Relaxed structures from a DFT study of interstitial H next to interstitial H in ZrSiO4 (I41/amd)

They can include metastable forms and reference structures, such as a clean host or a free molecule. Learned potentials proposed many of the starting structures, and made any amorphous part.

A periodic cell (H2O120Si30Zr30, charge -2), relaxed in DD-r2SCAN (25.7% exact exchange):
182
Lattice="-9.8774 3.2925 -8.9279 3.2925 9.8774 8.9279 9.8774 -3.2925 -8.9279" pbc="T T T"
O -0.045 1.22 -15.982
Si -0.012 0.041 -14.881
O 1.199 3.294 -14.462
O 1.158 0.24 -13.804
Zr 3.283 -0.154 -13.42
Si -0.004 3.298 -13.388
O -3.283 2.085 -12.973
O 3.27 2.059 -12.983
O -0.039 2.104 -12.303
O 0.02 4.509 -12.325
Zr 0.006 0.009 -11.926
Si -3.284 3.303 -11.917
Si 3.292 3.255 -11.913
O 2.093 -0.115 -11.493
O 2.078 6.584 -11.486
O 4.53 0.106 -11.434
O -4.501 3.293 -10.867
O -2.079 3.312 -10.844
O 2.082 3.276 -10.841
O 4.501 3.269 -10.837
Si 3.298 -0.008 -10.419
Zr -6.577 3.29 -10.427
Zr 0.003 3.293 -10.417
Si 3.287 6.589 -10.421
O 6.578 -1.202 -9.984
O 0.012 1.198 -10.002
O 6.61 1.231 -9.976
O 0.021 5.367 -9.984
O -3.261 1.226 -9.372
O 3.289 5.371 -9.366
O 3.278 7.801 -9.358
O 3.234 1.204 -9.348
O -3.309 5.361 -9.345
Si 6.584 0.013 -8.926
Zr -9.866 3.289 -8.927
Zr -3.28 3.289 -8.938
Zr 3.289 3.279 -8.934
Si -0.005 6.584 -8.928
O -5.351 3.365 -8.574
O -7.771 3.271 -8.497
O -1.202 3.294 -8.509
O 1.207 3.272 -8.513
O 5.369 3.315 -8.495
O 1.202 -0.023 -7.866
O 5.373 0.021 -7.86
O 7.795 0.002 -7.86
O -1.221 6.579 -7.867
O 1.198 6.595 -7.859
O 5.361 6.66 -7.855
Si -6.521 3.306 -7.468
Zr 3.287 6.564 -7.46
Zr 3.284 -0.011 -7.445
Si 0.005 3.287 -7.44
Si 6.576 3.357 -7.413
Zr -3.304 6.58 -7.439
O 3.219 4.46 -7.067
O -3.279 2.1 -7.029
O 3.303 2.061 -7.008
O -3.281 4.511 -7.019
O 3.332 8.672 -6.981
O 6.597 -2.07 -6.368
O 0.009 2.077 -6.375
O 6.594 2.102 -6.39
O -6.582 4.506 -6.405
O 0.002 4.501 -6.378
O -0.005 8.673 -6.362
O 6.545 4.539 -6.327
Zr 6.583 0.025 -5.955
Si -3.285 3.301 -5.951
Si 3.287 3.288 -5.96
Zr -0.019 6.589 -5.95
Zr -6.592 6.544 -5.931
O 4.33 6.331 -5.657
Zr 6.428 6.752 -5.647
O 2.075 -0.004 -5.533
O 4.502 -0.006 -5.529
O 8.665 0.006 -5.529
O -4.507 6.583 -5.518
O -2.092 6.59 -5.526
O 2.001 6.598 -5.497
O -4.467 3.348 -4.866
O -2.061 3.293 -4.898
O 2.079 3.294 -4.888
O 4.492 3.309 -4.886
O 8.69 3.257 -4.886
H 5.422 8.222 -4.949
O -2.084 9.881 -4.876
O 2.059 9.873 -4.898
Si 3.286 -0.002 -4.471
Zr -0.004 3.291 -4.461
Zr 6.608 3.329 -4.476
Si -3.296 6.588 -4.453
Si 3.251 6.553 -4.477
Zr -0.005 9.881 -4.458
O 6.589 1.213 -4.06
O 0.007 1.21 -4.037
O -0.022 5.374 -4.033
H 5.421 6.796 -4.008
O -6.582 7.782 -4.029
O -0.031 7.801 -4.028
O 6.887 5.263 -3.922
O 7.249 7.84 -3.865
O -3.233 1.208 -3.383
O 3.289 1.212 -3.408
O -3.267 5.389 -3.381
O 3.268 5.375 -3.372
O 9.869 5.378 -3.396
O -3.297 7.804 -3.391
O 3.291 7.799 -3.444
Zr -3.312 3.296 -2.98
Zr 3.299 3.293 -2.977
Zr 9.87 3.301 -2.977
Si -0.004 6.587 -2.968
Si 6.608 6.591 -2.991
Zr -3.296 9.881 -2.954
O -1.212 3.295 -2.556
O 1.212 3.302 -2.555
O 5.38 3.299 -2.553
O -5.382 9.888 -2.558
O 1.213 9.88 -2.567
O 7.821 3.206 -2.517
O -1.21 9.879 -2.541
O 1.215 0.002 -1.91
O -1.21 6.594 -1.894
O 1.216 6.582 -1.915
O 7.793 6.516 -1.81
O 5.423 6.598 -1.831
Si -0.002 3.298 -1.493
Si 6.591 3.277 -1.485
Zr -3.295 6.602 -1.469
Zr 3.322 6.587 -1.486
Zr 9.855 6.588 -1.485
Si 0.012 9.879 -1.486
O 3.28 2.089 -1.077
O 3.303 4.505 -1.058
O 9.878 4.499 -1.065
O -3.346 8.685 -1.063
O 3.279 8.657 -1.073
O -3.296 11.097 -1.073
O 0.007 2.083 -0.434
O -0.007 4.506 -0.425
O 6.581 4.474 -0.403
O 0.042 8.659 -0.439
O 6.62 8.673 -0.406
Si 3.289 3.29 0.002
Zr 0.002 6.599 0.002
Zr 6.604 6.572 -0.001
Si -3.297 9.895 0.031
Si 3.28 9.866 -0.002
O -2.088 6.638 0.439
O 2.087 6.569 0.42
O 4.504 6.578 0.44
O 11.101 6.573 0.431
O 8.681 6.592 0.453
O -2.011 9.855 0.958
O 2.073 3.289 1.06
O 4.497 3.282 1.07
O 2.077 9.878 1.068
Zr -0.002 3.298 1.48
Si 3.29 6.567 1.495
Si 9.895 6.592 1.501
Zr -0.054 9.879 1.501
O 0.006 5.37 1.905
O 6.589 5.366 1.926
O 0.025 7.782 1.903
O 6.586 7.795 1.926
O -3.003 11.968 2.468
O 3.287 5.357 2.562
O 3.287 7.781 2.559
Si 0.013 6.579 2.973
Si 6.585 6.581 2.984
Zr 3.27 9.868 2.972
O -1.187 9.863 3.352
O 1.222 9.877 3.417
O 1.222 6.584 4.038
O 5.373 6.579 4.047
Zr 3.293 6.571 4.466
Si -0.021 9.885 4.458
O 3.295 8.662 4.89
O 6.579 8.667 5.523
Si 3.29 9.874 5.955
O 2.09 9.869 7.029

A periodic cell (H2O120Si30Zr30, charge +2), relaxed in r2SCAN:
182
Lattice="-9.9343 3.3114 -8.9818 3.3114 9.9343 8.9818 9.9343 -3.3114 -8.9818" pbc="T T T"
O -0.046 1.208 -16.094
Si 0.01 0.124 -14.911
O 1.213 3.292 -14.547
O 1.22 0.135 -13.858
Zr 3.323 0.02 -13.454
Si -0.002 3.313 -13.467
O -3.299 2.091 -13.055
O 3.329 2.099 -13.045
O -0.029 2.093 -12.394
O 0.012 4.532 -12.397
Si -3.293 3.31 -11.981
Si 3.312 3.319 -11.975
Zr 0.002 0.003 -11.943
O 4.541 -0.029 -11.55
O 2.103 -0.009 -11.546
O 2.079 6.66 -11.528
O -4.512 3.308 -10.908
O -2.082 3.319 -10.902
O 2.093 3.297 -10.904
O 4.526 3.319 -10.896
Si 3.322 -0.021 -10.477
Zr -6.572 3.317 -10.509
Zr 0.004 3.308 -10.476
Si 3.296 6.654 -10.455
O 0.005 1.213 -10.053
O 6.613 1.192 -10.063
O 6.689 -1.269 -10.022
O 0.018 5.408 -10.046
O -3.304 1.225 -9.406
O 3.324 1.199 -9.409
O -3.319 5.409 -9.406
O 3.279 5.412 -9.395
O 3.308 7.869 -9.355
Si 6.633 -0.018 -8.981
Zr -3.286 3.318 -8.982
Zr 3.312 3.269 -9.003
Si -0.034 6.63 -8.994
O -5.378 3.293 -8.556
O -1.205 3.318 -8.558
O 1.23 3.3 -8.561
O 5.397 3.309 -8.557
O -7.808 3.369 -8.581
H 1.368 8.584 -8.355
O 1.224 -0.006 -7.906
O 5.412 -0.021 -7.912
O 7.851 0.007 -7.908
O -1.223 6.599 -7.9
O 5.38 6.619 -7.911
O 1.215 6.797 -7.94
Zr 3.316 -0.02 -7.483
Si -6.587 3.341 -7.493
Si 0.013 3.31 -7.486
Si 6.619 3.304 -7.488
Zr 3.306 6.48 -7.483
Zr -3.326 6.619 -7.483
O -3.298 2.097 -7.065
O 3.319 2.063 -7.065
O -3.313 4.534 -7.062
O 3.291 4.483 -7.065
O 3.658 8.72 -6.938
H 4.635 8.582 -6.818
O 6.655 -2.091 -6.434
O -0.001 2.099 -6.407
O 6.619 2.09 -6.411
O -6.585 4.537 -6.409
O 0.036 4.545 -6.429
O 6.619 4.525 -6.416
O -0.139 8.7 -6.359
Zr 0.001 0.001 -5.99
Zr 6.623 0.014 -5.99
Si -3.309 3.314 -5.993
Si 3.31 3.263 -5.98
Zr -6.623 6.639 -5.987
Zr -0.037 6.61 -5.959
Zr 6.634 6.59 -5.988
O 2.09 -0.006 -5.557
O 4.533 -0.017 -5.566
O 8.72 0.002 -5.567
O -4.538 6.637 -5.564
O -2.106 6.608 -5.552
O 2.095 6.644 -5.601
O 4.521 6.573 -5.576
O 2.067 9.896 -4.958
O -4.54 3.288 -4.932
O -2.096 3.328 -4.913
O 2.092 3.288 -4.914
O 4.531 3.306 -4.918
O 8.712 3.315 -4.914
O -2.107 9.956 -4.898
Si 3.314 -0.005 -4.494
Zr 0.002 3.31 -4.494
Zr 6.622 3.306 -4.486
Si -3.328 6.626 -4.483
Si 3.3 6.624 -4.498
Zr -0.031 9.933 -4.455
O -0.032 1.227 -4.06
O 6.629 1.217 -4.07
O 0.004 5.407 -4.068
O 6.621 5.406 -4.074
O -0.003 7.838 -4.054
O 6.592 7.845 -4.092
O -6.636 7.852 -4.059
O -3.316 1.219 -3.428
O 3.329 1.217 -3.422
O -3.336 5.403 -3.415
O 3.282 5.41 -3.424
O 9.92 5.416 -3.435
O -3.316 7.842 -3.409
O 3.321 7.856 -3.443
Si -0.028 0.01 -2.995
Zr -3.301 3.324 -3
Zr 3.314 3.316 -2.994
Zr 9.93 3.303 -3.004
Si -0.005 6.619 -2.984
Si 6.59 6.631 -3.011
Zr -3.329 9.934 -2.982
O -1.22 3.335 -2.575
O 1.218 3.319 -2.574
O 5.406 3.323 -2.573
O 7.844 3.308 -2.568
O -1.225 9.944 -2.562
O 1.214 9.933 -2.574
O -5.419 9.957 -2.545
O 1.22 0.025 -1.938
O -1.226 6.614 -1.917
O 1.214 6.629 -1.915
O 5.389 6.621 -1.923
O 7.82 6.64 -1.946
Zr 9.869 6.622 -1.585
Si -0.001 3.344 -1.508
Si 6.623 3.315 -1.498
Zr -3.314 6.62 -1.491
Zr 3.297 6.62 -1.497
Si -0.002 9.941 -1.494
O 3.322 2.093 -1.079
O 3.303 4.532 -1.075
O 9.898 4.55 -1.078
O -3.318 8.72 -1.067
O 3.314 8.716 -1.075
O -3.331 11.167 -1.064
O -0.013 2.11 -0.444
O 0.004 4.543 -0.418
O 6.635 4.536 -0.425
O -0.008 8.724 -0.423
O 6.629 8.697 -0.421
Zr 0.132 0.076 -0.079
Si 3.308 3.313 -0.004
Zr -0.003 6.64 0.003
Zr 6.595 6.617 0.004
Si -3.322 9.941 0
Si 3.317 9.93 0.006
O -2.098 6.614 0.422
O 2.09 6.634 0.426
O 4.526 6.62 0.429
O 8.762 6.645 0.382
O 11.24 6.265 0.636
O 2.086 3.296 1.068
O 4.524 3.324 1.072
O 2.097 9.933 1.073
O -2.111 9.952 1.081
Zr 0 3.358 1.501
Si 3.304 6.628 1.503
Zr 0.004 9.945 1.485
Si 9.839 6.593 1.566
O 0.005 5.419 1.927
O 6.64 5.404 1.924
O 6.625 7.827 1.921
O -0.011 7.855 1.923
O -3.478 12.034 2.531
O 3.297 5.408 2.573
O 3.312 7.844 2.579
Si -0.003 6.64 2.998
Si 6.611 6.618 3.006
O 1.216 9.939 3.405
O -1.227 9.957 3.407
O 1.212 6.635 4.075
O 5.393 6.616 4.077
Zr 3.302 6.631 4.501
Si -0.003 9.943 4.466
O 3.287 8.724 4.926
O 6.623 8.719 5.572
O 2.091 9.944 7.11

A periodic cell (H2O120Si30Zr30), relaxed in r2SCAN:
182
Lattice="-9.9343 3.3114 -8.9818 3.3114 9.9343 8.9818 9.9343 -3.3114 -8.9818" pbc="T T T"
O 0.007 1.22 -16.045
Si 0.012 0.002 -14.974
O 1.212 3.312 -14.547
O 1.226 -0.001 -13.897
Zr 3.316 -0.001 -13.472
Si -0.006 3.316 -13.473
O -3.254 2.142 -13.086
O 3.3 2.087 -13.048
O -0.006 2.096 -12.402
O -0.007 4.535 -12.401
Zr 0.017 0 -11.976
Si -3.309 3.333 -11.979
Si 3.292 3.303 -11.973
O 2.094 6.62 -11.552
O 2.099 -0.002 -11.548
O 4.532 -0.006 -11.544
O -4.526 3.323 -10.905
O -2.094 3.325 -10.902
O 2.069 3.315 -10.905
O 4.482 3.25 -10.865
Si 3.314 -0.006 -10.472
Zr -6.622 3.305 -10.483
Zr -0.008 3.312 -10.474
Si 3.314 6.623 -10.479
O 6.611 1.206 -10.05
O 6.623 -1.23 -10.049
O 0.004 1.218 -10.047
O -0.011 5.405 -10.047
O 3.3 1.207 -9.393
O -3.306 5.417 -9.405
O 3.312 5.4 -9.411
O 3.307 7.838 -9.402
O -3.211 1.252 -9.344
Si 6.619 -0.012 -8.978
Zr -3.307 3.331 -8.97
Zr 3.296 3.303 -8.977
Si -0.009 6.62 -8.97
O -7.84 3.307 -8.562
O -5.402 3.307 -8.558
O -1.218 3.319 -8.554
O 1.214 3.312 -8.551
O 5.404 3.316 -8.564
O 1.221 -0.006 -7.904
O 5.402 -0.006 -7.906
O 7.84 -0.003 -7.91
O -1.223 6.627 -7.886
O 1.213 6.621 -7.902
O 5.409 6.594 -7.919
Zr 3.311 -0.005 -7.478
Si -6.623 3.306 -7.489
Si -0.004 3.314 -7.479
Si 6.627 3.318 -7.494
Zr -3.322 6.624 -7.485
Zr 3.31 6.619 -7.488
O 3.316 2.089 -7.057
O -3.289 4.531 -7.058
O 3.311 4.526 -7.062
O 3.321 8.715 -7.061
O -3.318 2.095 -7.041
O 6.622 -2.092 -6.406
O -0.004 2.09 -6.411
O 6.623 2.101 -6.419
O -6.632 4.524 -6.417
O -0.009 4.531 -6.406
O 6.629 4.535 -6.42
O 0.003 8.72 -6.395
Zr 6.626 0.016 -5.991
Si -3.308 3.315 -5.979
Si 3.314 3.31 -5.987
Zr -6.642 6.615 -6.001
Zr -0.006 6.63 -5.971
Zr 6.624 6.624 -5.992
O 2.094 -0.003 -5.564
O 4.532 -0.006 -5.556
O 8.718 0.018 -5.574
O -4.562 6.525 -5.625
O 2.098 6.618 -5.574
O 4.533 6.624 -5.568
O -2.124 6.677 -5.498
O -4.53 3.318 -4.911
O -2.091 3.308 -4.906
O 2.094 3.306 -4.916
O 4.532 3.316 -4.916
O 8.719 3.323 -4.923
O -2.087 9.893 -4.889
O 2.105 9.945 -4.92
Si 3.309 -0.007 -4.488
Zr 0.001 3.303 -4.491
Zr 6.626 3.323 -4.495
Si -3.407 6.588 -4.494
Si 3.313 6.624 -4.495
Zr 0.036 9.983 -4.482
O -0.001 1.214 -4.066
O 6.617 1.245 -4.064
O 0.02 5.397 -4.079
O 6.624 5.41 -4.069
O -6.633 7.833 -4.065
O 0.086 7.839 -4.051
O 6.627 7.844 -4.066
O -3.313 1.211 -3.418
O 3.311 1.214 -3.419
O -3.323 5.375 -3.416
O 3.311 5.406 -3.422
O 9.936 5.4 -3.415
O -3.692 7.776 -3.437
O 3.315 7.842 -3.421
H -1.844 8.284 -3.338
Zr -3.309 3.294 -2.989
Zr 3.311 3.311 -2.997
Zr 9.935 3.31 -2.994
Si 0.028 6.597 -2.993
Si 6.627 6.626 -2.993
Zr -3.302 9.923 -2.992
H -1.66 8.466 -2.655
O -1.219 3.31 -2.566
O 1.217 3.313 -2.571
O 5.403 3.323 -2.567
O 7.842 3.322 -2.572
O -5.401 9.947 -2.569
O 1.249 9.946 -2.569
O -1.152 10.313 -2.548
O 1.216 -0.001 -1.92
O -1.214 6.54 -1.935
O 1.227 6.608 -1.905
O 5.409 6.623 -1.92
O 7.845 6.623 -1.919
Si 0.001 3.313 -1.494
Si 6.624 3.322 -1.499
Zr -3.359 6.588 -1.505
Zr 3.32 6.623 -1.496
Zr 9.935 6.613 -1.492
Si 0.036 10.03 -1.492
O 3.303 2.09 -1.081
O 3.302 4.53 -1.08
O 9.928 4.526 -1.064
O -3.269 8.71 -1.097
O 3.324 8.714 -1.074
O -3.339 11.147 -1.073
O -0.051 8.748 -0.487
O -0.002 2.092 -0.424
O 0.006 4.528 -0.417
O 6.627 4.537 -0.422
O 6.625 8.708 -0.419
Zr 0.002 0 0
Si 3.304 3.31 -0.011
Zr -0.005 6.632 -0.013
Zr 6.626 6.622 0.006
Si -3.305 9.926 -0.007
Si 3.317 9.929 0.002
O -2.097 6.624 0.409
O 2.094 6.63 0.426
O 4.533 6.622 0.426
O 8.718 6.613 0.432
O 11.154 6.619 0.432
O 2.09 3.309 1.069
O 4.526 3.314 1.051
O -2.086 9.948 1.064
O 2.099 9.909 1.076
Zr -0.003 3.318 1.495
Si 3.313 6.621 1.498
Si 9.936 6.618 1.505
Zr 0.005 9.945 1.498
O 0 5.414 1.913
O 6.609 5.399 1.933
O -0.001 7.848 1.901
O 6.651 7.835 1.933
O 3.318 5.4 2.569
O 3.317 7.836 2.575
O -3.312 12.022 2.566
Si 0.003 6.633 2.985
Si 6.631 6.616 3.005
Zr 3.312 9.926 2.996
O -1.219 9.928 3.418
O 1.218 9.929 3.418
O 1.221 6.63 4.06
O 5.41 6.649 4.07
Zr 3.317 6.617 4.494
Si -0.001 9.928 4.491
O 3.307 8.713 4.915
O 6.608 8.709 5.566
Si 3.31 9.93 5.989
O 2.091 9.93 7.063

A periodic cell (H2O120Si30Zr30, charge -2), relaxed in r2SCAN:
182
Lattice="-9.9343 3.3114 -8.9818 3.3114 9.9343 8.9818 9.9343 -3.3114 -8.9818" pbc="T T T"
O -0.045 1.227 -16.079
Si -0.013 0.04 -14.971
O 1.207 3.313 -14.55
O 1.166 0.239 -13.888
Zr 3.304 -0.154 -13.5
Si -0.004 3.317 -13.469
O -3.302 2.096 -13.051
O 3.287 2.071 -13.062
O -0.038 2.115 -12.377
O 0.021 4.536 -12.399
Zr 0.006 0.008 -11.998
Si -3.303 3.322 -11.989
Si 3.311 3.275 -11.985
O 2.104 -0.116 -11.564
O 2.089 6.622 -11.555
O 4.557 0.107 -11.504
O -4.528 3.312 -10.932
O -2.09 3.331 -10.908
O 2.093 3.296 -10.906
O 4.527 3.289 -10.902
Si 3.317 -0.008 -10.482
Zr -6.615 3.309 -10.489
Zr 0.003 3.312 -10.48
Si 3.305 6.627 -10.483
O 0.012 1.205 -10.063
O 6.615 -1.21 -10.045
O 6.648 1.239 -10.037
O 0.021 5.397 -10.045
O -3.281 1.233 -9.428
O 3.253 1.211 -9.404
O -3.327 5.391 -9.401
O 3.308 5.402 -9.421
O 3.297 7.847 -9.414
Si 6.622 0.013 -8.98
Zr -9.923 3.308 -8.981
Zr -3.299 3.308 -8.992
Zr 3.307 3.297 -8.988
Si -0.005 6.622 -8.982
O -1.21 3.313 -8.561
O 1.215 3.291 -8.565
O -5.382 3.384 -8.625
O -7.817 3.29 -8.548
O 5.398 3.333 -8.547
O 1.21 -0.024 -7.913
O 5.403 0.021 -7.907
O 7.841 0.001 -7.907
O -1.229 6.617 -7.914
O 1.205 6.633 -7.906
O 5.391 6.697 -7.901
Zr 3.303 -0.011 -7.489
Si -6.559 3.326 -7.512
Si 0.005 3.306 -7.485
Si 6.614 3.376 -7.458
Zr -3.323 6.618 -7.484
Zr 3.305 6.601 -7.505
O -3.297 2.111 -7.072
O 3.322 2.072 -7.052
O -3.299 4.537 -7.063
O 3.238 4.486 -7.11
O 3.35 8.72 -7.024
O 6.635 -2.081 -6.406
O 0.009 2.088 -6.414
O 6.632 2.112 -6.429
O -6.62 4.533 -6.441
O 0.002 4.528 -6.416
O 6.583 4.566 -6.365
O -0.005 8.722 -6.401
Zr 6.621 0.025 -5.99
Si -3.302 3.32 -5.987
Si 3.306 3.306 -5.995
Zr -6.63 6.583 -5.967
Zr -0.02 6.626 -5.987
O 4.356 6.367 -5.69
Zr 6.466 6.792 -5.686
O 2.086 -0.005 -5.567
O 4.529 -0.006 -5.563
O 8.714 0.005 -5.563
O -4.534 6.621 -5.552
O -2.103 6.628 -5.559
O 2.012 6.636 -5.532
H 5.459 8.27 -4.976
O -2.071 3.311 -4.927
O 2.09 3.313 -4.917
O 4.519 3.328 -4.915
O 8.739 3.274 -4.915
O -4.492 3.368 -4.895
O -2.095 9.938 -4.906
O 2.07 9.93 -4.927
Si 3.305 -0.002 -4.498
Zr -0.003 3.31 -4.488
Zr 6.646 3.349 -4.503
Si -3.316 6.626 -4.48
Si 3.267 6.59 -4.503
Zr -0.005 9.937 -4.485
O 0.007 1.218 -4.061
O 6.627 1.221 -4.085
O -0.023 5.404 -4.058
O -6.62 7.829 -4.054
O -0.031 7.846 -4.053
H 5.454 6.841 -4.033
O 6.926 5.292 -3.947
O 7.299 7.887 -3.888
O 3.31 7.844 -3.464
O -3.25 1.216 -3.403
O 3.307 1.219 -3.428
O -3.285 5.419 -3.401
O 3.286 5.405 -3.391
O 9.925 5.408 -3.416
O -3.316 7.85 -3.411
Zr -3.329 3.315 -2.998
Zr 3.319 3.311 -2.995
Zr 9.927 3.32 -2.995
Si -0.005 6.625 -2.986
Si 6.645 6.63 -3.011
Zr -3.315 9.938 -2.972
O -1.219 3.314 -2.571
O 1.22 3.321 -2.571
O 5.41 3.317 -2.569
O -5.412 9.945 -2.574
O -1.218 9.936 -2.557
O 1.221 9.936 -2.583
O 7.868 3.226 -2.532
O 1.223 0.002 -1.921
O -1.218 6.632 -1.904
O 1.224 6.62 -1.926
O 5.452 6.636 -1.844
O 7.837 6.554 -1.822
Si -0.002 3.317 -1.502
Si 6.629 3.295 -1.495
Zr -3.315 6.64 -1.478
Zr 3.34 6.625 -1.494
Zr 9.911 6.625 -1.494
Si 0.012 9.936 -1.495
O 3.299 2.1 -1.083
O 3.323 4.531 -1.064
O 9.934 4.526 -1.072
O -3.365 8.734 -1.069
O 3.297 8.706 -1.08
O -3.315 11.162 -1.079
O 0.007 2.094 -0.436
O -0.007 4.533 -0.427
O 6.618 4.501 -0.406
O 0.041 8.708 -0.441
O 6.658 8.721 -0.409
Si 3.308 3.309 0.003
Zr 0.001 6.637 0.002
Zr 6.642 6.61 0
Si 3.299 9.923 -0.002
Si -3.316 9.952 0.031
O 2.098 6.607 0.422
O 4.531 6.616 0.441
O 11.165 6.611 0.433
O -2.1 6.676 0.441
O 8.73 6.63 0.454
O -2.024 9.912 0.969
O 2.085 3.308 1.067
O 4.524 3.3 1.077
O 2.088 9.935 1.075
Zr -0.002 3.316 1.489
Si 3.309 6.605 1.504
Si 9.951 6.63 1.51
Zr -0.055 9.936 1.51
O 0.006 5.4 1.916
O 6.626 5.396 1.936
O 0.025 7.828 1.914
O 6.624 7.841 1.936
O -3.018 12.036 2.483
O 3.306 5.387 2.578
O 3.306 7.827 2.575
Si 0.013 6.617 2.991
Si 6.623 6.619 3.002
Zr 3.289 9.925 2.99
O -1.195 9.919 3.372
O 1.23 9.933 3.437
O 1.23 6.623 4.063
O 5.403 6.617 4.072
Zr 3.311 6.61 4.493
Si -0.019 9.943 4.485
O 3.315 8.712 4.919
O 6.617 8.716 5.557
Si 3.309 9.931 5.991
O 2.101 9.926 7.072
